Relaxed structures from a DFT study of Mo(PF3)2 adsorbed on Si-terminated tetragonal MoSi2(112)

They can include metastable forms and reference structures, such as a clean host or a free molecule. Learned potentials proposed many of the starting structures, and made any amorphous part.

A slab (F6Mo25P2Si60), relaxed in rev-vdW-DF2 with the first 48 atoms held:
93
Lattice="12.8556 0 0 -3.222 9.6417 0 0 0 25" pbc="T T F"
Si 3.178 3.18 6
Si 9.606 3.18 6
Si -0.039 6.394 6
Si 6.389 6.394 6
Si 3.172 9.608 6
Si 9.6 9.608 6
Si 5.609 2.397 6.673
Si 12.036 2.397 6.673
Si 2.392 5.611 6.673
Si 8.82 5.611 6.673
Si -0.825 8.825 6.673
Si 5.603 8.825 6.673
Mo 1.581 1.583 7.321
Mo 8.009 1.583 7.321
Mo 4.793 4.797 7.321
Mo 11.22 4.797 7.321
Mo 1.576 8.011 7.321
Mo 8.004 8.011 7.321
Si 3.982 0.769 7.968
Si 10.41 0.769 7.968
Si 0.765 3.983 7.968
Si 7.193 3.983 7.968
Si 3.977 7.197 7.968
Si 10.404 7.197 7.968
Si 3.196 3.199 8.641
Si 9.624 3.199 8.641
Si -0.02 6.413 8.641
Si 6.407 6.413 8.641
Si 3.191 9.627 8.641
Si 9.619 9.627 8.641
Mo 5.597 2.385 9.289
Mo 12.024 2.385 9.289
Mo 2.38 5.599 9.289
Mo 8.808 5.599 9.289
Mo -0.836 8.813 9.289
Mo 5.591 8.813 9.289
Si 1.57 1.571 9.937
Si 7.997 1.571 9.937
Si 4.781 4.785 9.937
Si 11.209 4.785 9.937
Si 1.564 7.999 9.937
Si 7.992 7.999 9.937
Si 4 0.787 10.609
Si 10.428 0.787 10.609
Si 0.784 4.001 10.609
Si 7.212 4.001 10.609
Si 3.995 7.215 10.609
Si 10.423 7.215 10.609
Mo 9.61 3.186 11.223
Mo 3.2 3.186 11.261
Mo -0.027 6.405 11.288
Mo 6.406 6.407 11.276
Mo 3.18 9.615 11.261
Mo 9.608 9.635 11.269
Si 5.609 2.401 11.845
Si 2.392 5.595 11.837
Si -0.849 8.838 11.838
Si 5.61 8.824 11.843
Si 12.04 2.395 11.882
Si 8.822 5.611 11.88
Si 11.218 4.795 12.574
Si 7.996 1.563 12.72
Si 1.588 8.011 12.688
Si 1.569 1.591 12.77
Si 4.793 4.792 12.757
Si 8.026 8.002 12.763
Mo 4.026 0.805 13.169
Mo 10.437 0.804 13.161
Mo 0.79 4.021 13.162
Mo 7.235 4.008 13.165
Mo -2.412 7.219 13.166
Mo 4.01 7.239 13.172
Si 9.594 3.154 13.785
Si 3.185 3.186 13.867
Si 6.426 6.4 13.868
Si 3.18 9.6 13.865
Si 9.627 9.623 13.877
Si -0.063 6.341 13.986
Si 5.734 2.391 14.322
Si 2.435 5.667 14.286
Si -0.643 8.758 14.274
Si 5.667 8.882 14.315
Si 11.991 2.489 14.447
Si 8.94 5.548 14.445
Mo 11.148 4.707 15.207
F 8.935 2.49 16.648
P -0.59 5.828 16.948
P 10.038 3.592 16.959
F 0.998 5.742 17.102
F -0.694 7.415 17.103
F 10.863 2.741 18.007
F 9.189 4.416 18.009
F -0.914 5.498 18.469

A slab (F6Mo25P2Si60), relaxed in rev-vdW-DF2 with the first 48 atoms held:
93
Lattice="12.8556 0 0 -3.222 9.6417 0 0 0 25" pbc="T T F"
Si 3.178 3.18 6
Si 9.606 3.18 6
Si -0.039 6.394 6
Si 6.389 6.394 6
Si 3.172 9.608 6
Si 9.6 9.608 6
Si 5.609 2.397 6.673
Si 12.036 2.397 6.673
Si 2.392 5.611 6.673
Si 8.82 5.611 6.673
Si -0.825 8.825 6.673
Si 5.603 8.825 6.673
Mo 1.581 1.583 7.321
Mo 8.009 1.583 7.321
Mo 4.793 4.797 7.321
Mo 11.22 4.797 7.321
Mo 1.576 8.011 7.321
Mo 8.004 8.011 7.321
Si 3.982 0.769 7.968
Si 10.41 0.769 7.968
Si 0.765 3.983 7.968
Si 7.193 3.983 7.968
Si 3.977 7.197 7.968
Si 10.404 7.197 7.968
Si 3.196 3.199 8.641
Si 9.624 3.199 8.641
Si -0.02 6.413 8.641
Si 6.407 6.413 8.641
Si 3.191 9.627 8.641
Si 9.619 9.627 8.641
Mo 5.597 2.385 9.289
Mo 12.024 2.385 9.289
Mo 2.38 5.599 9.289
Mo 8.808 5.599 9.289
Mo -0.836 8.813 9.289
Mo 5.591 8.813 9.289
Si 1.57 1.571 9.937
Si 7.997 1.571 9.937
Si 4.781 4.785 9.937
Si 11.209 4.785 9.937
Si 1.564 7.999 9.937
Si 7.992 7.999 9.937
Si 4 0.787 10.609
Si 10.428 0.787 10.609
Si 0.784 4.001 10.609
Si 7.212 4.001 10.609
Si 3.995 7.215 10.609
Si 10.423 7.215 10.609
Mo 6.394 6.4 11.223
Mo 3.185 3.187 11.261
Mo 9.613 3.207 11.269
Mo -0.016 6.4 11.26
Mo 3.19 9.62 11.276
Mo 9.612 9.619 11.287
Si 5.614 2.397 11.843
Si 12.01 2.412 11.838
Si 2.392 5.617 11.845
Si -0.827 8.811 11.838
Si 8.824 5.608 11.881
Si 5.606 8.824 11.881
Si 8.002 8.008 12.575
Si 1.595 1.581 12.688
Si 4.782 4.775 12.719
Si 8.033 1.573 12.76
Si 11.209 4.803 12.772
Si 1.577 8.003 12.755
Mo 4.014 0.81 13.172
Mo 10.449 0.79 13.167
Mo 0.81 4.021 13.168
Mo 7.219 4.017 13.161
Mo 4.019 7.223 13.166
Mo 10.43 7.234 13.162
Si 6.377 6.366 13.786
Si 3.19 3.164 13.865
Si 9.634 3.191 13.877
Si -0.026 6.391 13.866
Si 3.211 9.61 13.868
Si 9.582 9.547 13.984
Si -0.612 2.31 14.271
Si 5.697 2.429 14.315
Si 2.548 5.578 14.32
Si -0.751 8.848 14.289
Si 8.778 5.699 14.445
Si 5.73 8.758 14.446
Mo 7.936 7.917 15.208
F 5.737 5.687 16.649
P 9.046 9.047 16.948
P 6.831 6.798 16.96
F 12.161 0.993 17.094
F -2.223 8.963 17.107
F 7.66 5.957 18.013
F 5.972 7.618 18.006
F 8.716 8.725 18.469

A slab (F6Mo25P2Si60), relaxed in rev-vdW-DF2 with the first 48 atoms held:
93
Lattice="12.8556 0 0 -3.222 9.6417 0 0 0 25" pbc="T T F"
Si 3.178 3.18 6
Si 9.606 3.18 6
Si -0.039 6.394 6
Si 6.389 6.394 6
Si 3.172 9.608 6
Si 9.6 9.608 6
Si 5.609 2.397 6.673
Si 12.036 2.397 6.673
Si 2.392 5.611 6.673
Si 8.82 5.611 6.673
Si -0.825 8.825 6.673
Si 5.603 8.825 6.673
Mo 1.581 1.583 7.321
Mo 8.009 1.583 7.321
Mo 4.793 4.797 7.321
Mo 11.22 4.797 7.321
Mo 1.576 8.011 7.321
Mo 8.004 8.011 7.321
Si 3.982 0.769 7.968
Si 10.41 0.769 7.968
Si 0.765 3.983 7.968
Si 7.193 3.983 7.968
Si 3.977 7.197 7.968
Si 10.404 7.197 7.968
Si 3.196 3.199 8.641
Si 9.624 3.199 8.641
Si -0.02 6.413 8.641
Si 6.407 6.413 8.641
Si 3.191 9.627 8.641
Si 9.619 9.627 8.641
Mo 5.597 2.385 9.289
Mo 12.024 2.385 9.289
Mo 2.38 5.599 9.289
Mo 8.808 5.599 9.289
Mo -0.836 8.813 9.289
Mo 5.591 8.813 9.289
Si 1.57 1.571 9.937
Si 7.997 1.571 9.937
Si 4.781 4.785 9.937
Si 11.209 4.785 9.937
Si 1.564 7.999 9.937
Si 7.992 7.999 9.937
Si 4 0.787 10.609
Si 10.428 0.787 10.609
Si 0.784 4.001 10.609
Si 7.212 4.001 10.609
Si 3.995 7.215 10.609
Si 10.423 7.215 10.609
Mo 3.182 3.186 11.223
Mo 9.628 3.186 11.26
Mo -0.022 6.407 11.276
Mo 6.401 6.405 11.287
Mo 3.18 9.634 11.268
Mo 9.608 9.615 11.261
Si 12.036 2.403 11.845
Si 8.816 5.597 11.838
Si -0.821 8.826 11.843
Si 5.577 8.841 11.839
Si 5.613 2.394 11.881
Si 2.395 5.609 11.881
Si 4.792 4.794 12.575
Si 1.572 1.56 12.718
Si 8.019 8.008 12.688
Si 7.997 1.588 12.774
Si 11.222 4.788 12.753
Si 1.6 8.001 12.757
Mo 4.008 0.803 13.16
Mo 10.456 0.807 13.168
Mo 0.808 4.01 13.167
Mo 7.22 4.02 13.161
Mo -2.419 7.238 13.172
Mo 4.016 7.218 13.167
Si 3.167 3.152 13.786
Si 9.621 3.173 13.866
Si 0.001 6.393 13.868
Si 3.201 9.617 13.878
Si 9.615 9.587 13.865
Si 6.373 6.33 13.984
Si -0.647 2.35 14.32
Si 8.906 5.62 14.289
Si 5.822 8.728 14.27
Si -0.721 8.842 14.315
Si 5.568 2.483 14.445
Si 2.522 5.543 14.447
Mo 4.726 4.701 15.209
F 2.539 2.461 16.65
P 5.829 5.84 16.948
P 3.628 3.577 16.961
F 7.416 5.766 17.108
F 5.712 7.427 17.091
F 4.461 2.739 18.013
F 2.766 4.393 18.007
F 5.499 5.519 18.469

A slab (F6Mo25P2Si60), relaxed in rev-vdW-DF2 with the first 48 atoms held:
93
Lattice="12.8556 0 0 -3.222 9.6417 0 0 0 25" pbc="T T F"
Si 3.178 3.18 6
Si 9.606 3.18 6
Si -0.039 6.394 6
Si 6.389 6.394 6
Si 3.172 9.608 6
Si 9.6 9.608 6
Si 5.609 2.397 6.673
Si 12.036 2.397 6.673
Si 2.392 5.611 6.673
Si 8.82 5.611 6.673
Si -0.825 8.825 6.673
Si 5.603 8.825 6.673
Mo 1.581 1.583 7.321
Mo 8.009 1.583 7.321
Mo 4.793 4.797 7.321
Mo 11.22 4.797 7.321
Mo 1.576 8.011 7.321
Mo 8.004 8.011 7.321
Si 3.982 0.769 7.968
Si 10.41 0.769 7.968
Si 0.765 3.983 7.968
Si 7.193 3.983 7.968
Si 3.977 7.197 7.968
Si 10.404 7.197 7.968
Si 3.196 3.199 8.641
Si 9.624 3.199 8.641
Si -0.02 6.413 8.641
Si 6.407 6.413 8.641
Si 3.191 9.627 8.641
Si 9.619 9.627 8.641
Mo 5.597 2.385 9.289
Mo 12.024 2.385 9.289
Mo 2.38 5.599 9.289
Mo 8.808 5.599 9.289
Mo -0.836 8.813 9.289
Mo 5.591 8.813 9.289
Si 1.57 1.571 9.937
Si 7.997 1.571 9.937
Si 4.781 4.785 9.937
Si 11.209 4.785 9.937
Si 1.564 7.999 9.937
Si 7.992 7.999 9.937
Si 4 0.787 10.609
Si 10.428 0.787 10.609
Si 0.784 4.001 10.609
Si 7.212 4.001 10.609
Si 3.995 7.215 10.609
Si 10.423 7.215 10.609
Mo 6.394 6.4 11.223
Mo 3.185 3.187 11.261
Mo 9.613 3.207 11.269
Mo -0.016 6.4 11.26
Mo 3.19 9.62 11.276
Mo 9.612 9.619 11.287
Si 5.614 2.397 11.843
Si 12.01 2.412 11.838
Si 2.392 5.617 11.845
Si -0.827 8.811 11.838
Si 8.824 5.608 11.881
Si 5.606 8.824 11.881
Si 8.002 8.008 12.575
Si 1.596 1.581 12.688
Si 4.782 4.775 12.719
Si 8.033 1.573 12.759
Si 11.209 4.803 12.772
Si 1.577 8.003 12.755
Mo 4.014 0.81 13.172
Mo 10.449 0.79 13.167
Mo 0.811 4.021 13.168
Mo 7.22 4.017 13.161
Mo 4.019 7.223 13.166
Mo 10.431 7.234 13.162
Si 6.378 6.366 13.786
Si 3.19 3.164 13.865
Si 9.634 3.191 13.877
Si -0.026 6.391 13.866
Si 3.212 9.609 13.868
Si 9.582 9.547 13.984
Si -0.612 2.309 14.271
Si 5.697 2.429 14.315
Si 2.549 5.577 14.321
Si -0.751 8.847 14.289
Si 8.778 5.698 14.445
Si 5.73 8.757 14.447
Mo 7.936 7.917 15.208
F 5.749 5.675 16.649
P 9.043 9.05 16.948
P 6.838 6.791 16.96
F 12.153 0.996 17.093
F -2.226 8.971 17.108
F 7.672 5.953 18.011
F 5.976 7.606 18.008
F 8.712 8.729 18.469
